Relaxed surfaces of PtAg2 (Immm)

Miller indices refer to the conventional cell with roughly a = 2.8 Å, b = 8.6 Å, c = 4.0 Å. A slab's termination, or an adsorbate's site, needn't be the most stable one. Unless it was free, the lattice is the bulk crystal's, which may come from another functional.

A (031) slab (8 Ag and 4 Pt atoms), relaxed in r2SCAN:
12
Lattice="2.8084 0 0 1.4042 7.5129 0 0 0 21.4502" pbc="T T F"
Ag 2.808 1.673 7.201
Ag 2.808 6.565 7.197
Pt 1.404 4.103 7.286
Pt 2.808 0.012 9.482
Ag 1.404 2.511 9.608
Ag 2.808 5.015 9.573
Ag 1.404 0.879 11.842
Ag 1.404 5.888 11.877
Pt 2.808 3.379 11.968
Ag 2.808 1.717 14.249
Pt 2.808 6.8 14.165
Ag 1.404 4.338 14.254

A (031) slab with O added as an adsorbate (24 Ag, 1 O and 12 Pt atoms), relaxed in r2SCAN with the first 18 atoms held:
37
Lattice="-8.4251 0 0 -4.2125 -7.5129 0 0 0 21.4502" pbc="T T F"
Ag -7.021 -0.948 5.947
Ag -4.213 -0.948 5.947
Ag -1.404 -0.948 5.947
Ag -9.829 -5.84 5.951
Ag -7.021 -5.84 5.951
Ag -4.213 -5.84 5.951
Pt -8.425 -3.41 6.036
Pt -5.617 -3.41 6.036
Pt -2.808 -3.41 6.036
Pt -9.829 -7.501 8.232
Pt -7.021 -7.501 8.232
Pt -4.213 -7.501 8.232
Ag -7.021 -2.498 8.323
Ag -4.213 -2.498 8.323
Ag -1.404 -2.498 8.323
Ag -8.425 -5.002 8.358
Ag -5.617 -5.002 8.358
Ag -2.808 -5.002 8.358
Ag -11.231 -6.637 10.607
Ag -8.425 -6.621 10.588
Ag -5.619 -6.637 10.607
Ag -5.615 -1.618 10.631
Ag -2.81 -1.618 10.631
Pt -9.832 -4.113 10.705
Pt -7.018 -4.113 10.705
Pt -4.213 -4.138 10.706
Ag -8.425 -1.609 10.65
Pt -4.213 -0.694 12.929
Ag -9.811 -5.748 12.997
Ag -7.039 -5.748 12.997
Ag -4.213 -5.678 13.002
Ag -8.425 -3.181 12.978
Ag -5.604 -3.181 12.996
Ag -2.821 -3.181 12.996
Pt -6.883 -0.714 13.007
Pt -1.542 -0.714 13.007
O -8.425 -0.156 14.104

A (031) slab with O added as an adsorbate (24 Ag, 1 O and 12 Pt atoms), relaxed in r2SCAN with the first 18 atoms held:
37
Lattice="-8.4251 0 0 -4.2125 -7.5129 0 0 0 21.4502" pbc="T T F"
Ag -7.021 -0.948 5.947
Ag -4.213 -0.948 5.947
Ag -1.404 -0.948 5.947
Ag -9.829 -5.84 5.951
Ag -7.021 -5.84 5.951
Ag -4.213 -5.84 5.951
Pt -8.425 -3.41 6.036
Pt -5.617 -3.41 6.036
Pt -2.808 -3.41 6.036
Pt -9.829 -7.501 8.232
Pt -7.021 -7.501 8.232
Pt -4.213 -7.501 8.232
Ag -7.021 -2.498 8.323
Ag -4.213 -2.498 8.323
Ag -1.404 -2.498 8.323
Ag -8.425 -5.002 8.358
Ag -5.617 -5.002 8.358
Ag -2.808 -5.002 8.358
Ag -11.233 -6.624 10.592
Ag -8.426 -6.64 10.602
Ag -5.615 -6.64 10.602
Ag -8.42 -1.62 10.628
Ag -5.621 -1.62 10.628
Pt -9.835 -4.114 10.709
Pt -7.021 -4.14 10.695
Pt -4.207 -4.114 10.709
Ag -2.808 -1.618 10.662
Pt -7.021 -0.696 12.942
Ag -9.844 -5.752 13
Ag -7.021 -5.78 12.989
Ag -4.198 -5.752 13
Ag -8.404 -3.207 12.987
Ag -5.638 -3.207 12.987
Ag -2.808 -3.239 13.031
Pt -4.366 -0.688 13.005
Pt -1.251 -0.688 13.005
O -2.808 -1.127 14.121

A (031) slab with OH added as an adsorbate (24 Ag, 1 H, 1 O and 12 Pt atoms), relaxed in r2SCAN with the first 18 atoms held:
38
Lattice="-8.4251 0 0 -4.2125 -7.5129 0 0 0 21.4502" pbc="T T F"
Ag -7.021 -0.948 5.947
Ag -4.213 -0.948 5.947
Ag -1.404 -0.948 5.947
Ag -9.829 -5.84 5.951
Ag -7.021 -5.84 5.951
Ag -4.213 -5.84 5.951
Pt -8.425 -3.41 6.036
Pt -5.617 -3.41 6.036
Pt -2.808 -3.41 6.036
Pt -9.829 -7.501 8.232
Pt -7.021 -7.501 8.232
Pt -4.213 -7.501 8.232
Ag -7.021 -2.498 8.323
Ag -4.213 -2.498 8.323
Ag -1.404 -2.498 8.323
Ag -8.425 -5.002 8.358
Ag -5.617 -5.002 8.358
Ag -2.808 -5.002 8.358
Ag -11.233 -6.61 10.624
Ag -8.436 -6.614 10.598
Ag -5.605 -6.614 10.598
Ag -8.429 -1.62 10.611
Ag -5.612 -1.619 10.611
Ag -2.808 -1.636 10.627
Pt -9.842 -4.134 10.734
Pt -7.021 -4.131 10.7
Pt -4.2 -4.135 10.734
Pt -7.021 -0.75 12.885
Pt -4.212 -0.696 12.886
Pt -1.404 -0.697 12.886
Ag -7.021 -5.786 12.989
Ag -8.422 -3.171 12.977
Ag -5.619 -3.171 12.977
Ag -9.777 -5.846 13.09
Ag -4.265 -5.847 13.089
Ag -2.808 -3.047 13.089
O -2.81 -4.793 14.479
H -2.811 -4.795 15.44

A (031) slab with OH added as an adsorbate (24 Ag, 1 H, 1 O and 12 Pt atoms), relaxed in r2SCAN with the first 18 atoms held:
38
Lattice="-8.4251 0 0 -4.2125 -7.5129 0 0 0 21.4502" pbc="T T F"
Ag -7.021 -0.948 5.947
Ag -4.213 -0.948 5.947
Ag -1.404 -0.948 5.947
Ag -9.829 -5.84 5.951
Ag -7.021 -5.84 5.951
Ag -4.213 -5.84 5.951
Pt -8.425 -3.41 6.036
Pt -5.617 -3.41 6.036
Pt -2.808 -3.41 6.036
Pt -9.829 -7.501 8.232
Pt -7.021 -7.501 8.232
Pt -4.213 -7.501 8.232
Ag -7.021 -2.498 8.323
Ag -4.213 -2.498 8.323
Ag -1.404 -2.498 8.323
Ag -8.425 -5.002 8.358
Ag -5.617 -5.002 8.358
Ag -2.808 -5.002 8.358
Ag -11.243 -6.613 10.607
Ag -8.425 -6.626 10.58
Ag -5.607 -6.613 10.607
Ag -8.425 -1.62 10.608
Ag -5.611 -1.638 10.633
Ag -2.813 -1.638 10.633
Pt -9.839 -4.124 10.718
Pt -7.011 -4.124 10.718
Pt -4.212 -4.138 10.735
Pt -7.023 -0.724 12.882
Pt -4.212 -0.674 12.893
Pt -1.401 -0.724 12.882
Ag -9.825 -5.794 12.989
Ag -7.023 -5.794 12.989
Ag -8.424 -3.172 12.986
Ag -4.212 -5.904 13.149
Ag -5.658 -3.129 13.067
Ag -2.765 -3.129 13.067
O -4.212 -4.14 14.514
H -4.211 -4.135 15.475

A (031) slab with OH added as an adsorbate (24 Ag, 1 H, 1 O and 12 Pt atoms), relaxed in r2SCAN with the first 18 atoms held:
38
Lattice="-8.4251 0 0 -4.2125 -7.5129 0 0 0 21.4502" pbc="T T F"
Ag -7.021 -0.948 5.947
Ag -4.213 -0.948 5.947
Ag -1.404 -0.948 5.947
Ag -9.829 -5.84 5.951
Ag -7.021 -5.84 5.951
Ag -4.213 -5.84 5.951
Pt -8.425 -3.41 6.036
Pt -5.617 -3.41 6.036
Pt -2.808 -3.41 6.036
Pt -9.829 -7.501 8.232
Pt -7.021 -7.501 8.232
Pt -4.213 -7.501 8.232
Ag -7.021 -2.498 8.323
Ag -4.213 -2.498 8.323
Ag -1.404 -2.498 8.323
Ag -8.425 -5.002 8.358
Ag -5.617 -5.002 8.358
Ag -2.808 -5.002 8.358
Ag -8.435 -6.65 10.609
Ag -5.608 -6.65 10.609
Ag -11.234 -6.611 10.574
Ag -8.438 -1.617 10.638
Ag -5.604 -1.617 10.638
Pt -9.824 -4.117 10.699
Pt -7.021 -4.133 10.686
Pt -4.219 -4.117 10.699
Ag -2.809 -1.601 10.679
Ag -7.021 -5.784 12.946
Pt -7.021 -0.692 12.866
Ag -9.838 -5.761 13.007
Ag -4.204 -5.761 13.007
Ag -8.408 -3.216 12.993
Ag -5.635 -3.215 12.993
Ag -2.809 -3.226 12.967
Pt -4.36 -0.716 13.06
Pt -1.257 -0.716 13.06
O -2.809 -0.899 14.503
H -2.808 -0.129 15.085

A (031) slab with OH added as an adsorbate (24 Ag, 1 H, 1 O and 12 Pt atoms), relaxed in r2SCAN with the first 18 atoms held:
38
Lattice="-8.4251 0 0 -4.2125 -7.5129 0 0 0 21.4502" pbc="T T F"
Ag -7.021 -0.948 5.947
Ag -4.213 -0.948 5.947
Ag -1.404 -0.948 5.947
Ag -9.829 -5.84 5.951
Ag -7.021 -5.84 5.951
Ag -4.213 -5.84 5.951
Pt -8.425 -3.41 6.036
Pt -5.617 -3.41 6.036
Pt -2.808 -3.41 6.036
Pt -9.829 -7.501 8.232
Pt -7.021 -7.501 8.232
Pt -4.213 -7.501 8.232
Ag -7.021 -2.498 8.323
Ag -4.213 -2.498 8.323
Ag -1.404 -2.498 8.323
Ag -8.425 -5.002 8.358
Ag -5.617 -5.002 8.358
Ag -2.808 -5.002 8.358
Ag -11.227 -6.632 10.582
Ag -8.42 -6.628 10.593
Ag -5.612 -6.641 10.595
Ag -5.623 -1.638 10.605
Ag -2.795 -1.621 10.638
Pt -9.827 -4.128 10.72
Pt -7.022 -4.148 10.728
Pt -4.215 -4.126 10.704
Ag -8.443 -1.628 10.658
Pt -6.991 -0.713 12.908
Pt -4.261 -0.723 12.894
Ag -9.812 -5.79 13.014
Ag -4.159 -5.762 12.97
Ag -7.018 -5.745 13.041
Ag -8.416 -3.185 13.008
Ag -5.612 -3.176 12.997
Ag -2.81 -3.177 12.996
Pt -1.372 -0.722 12.998
O -5.977 -7.178 14.698
H -2.502 -0.115 15.13
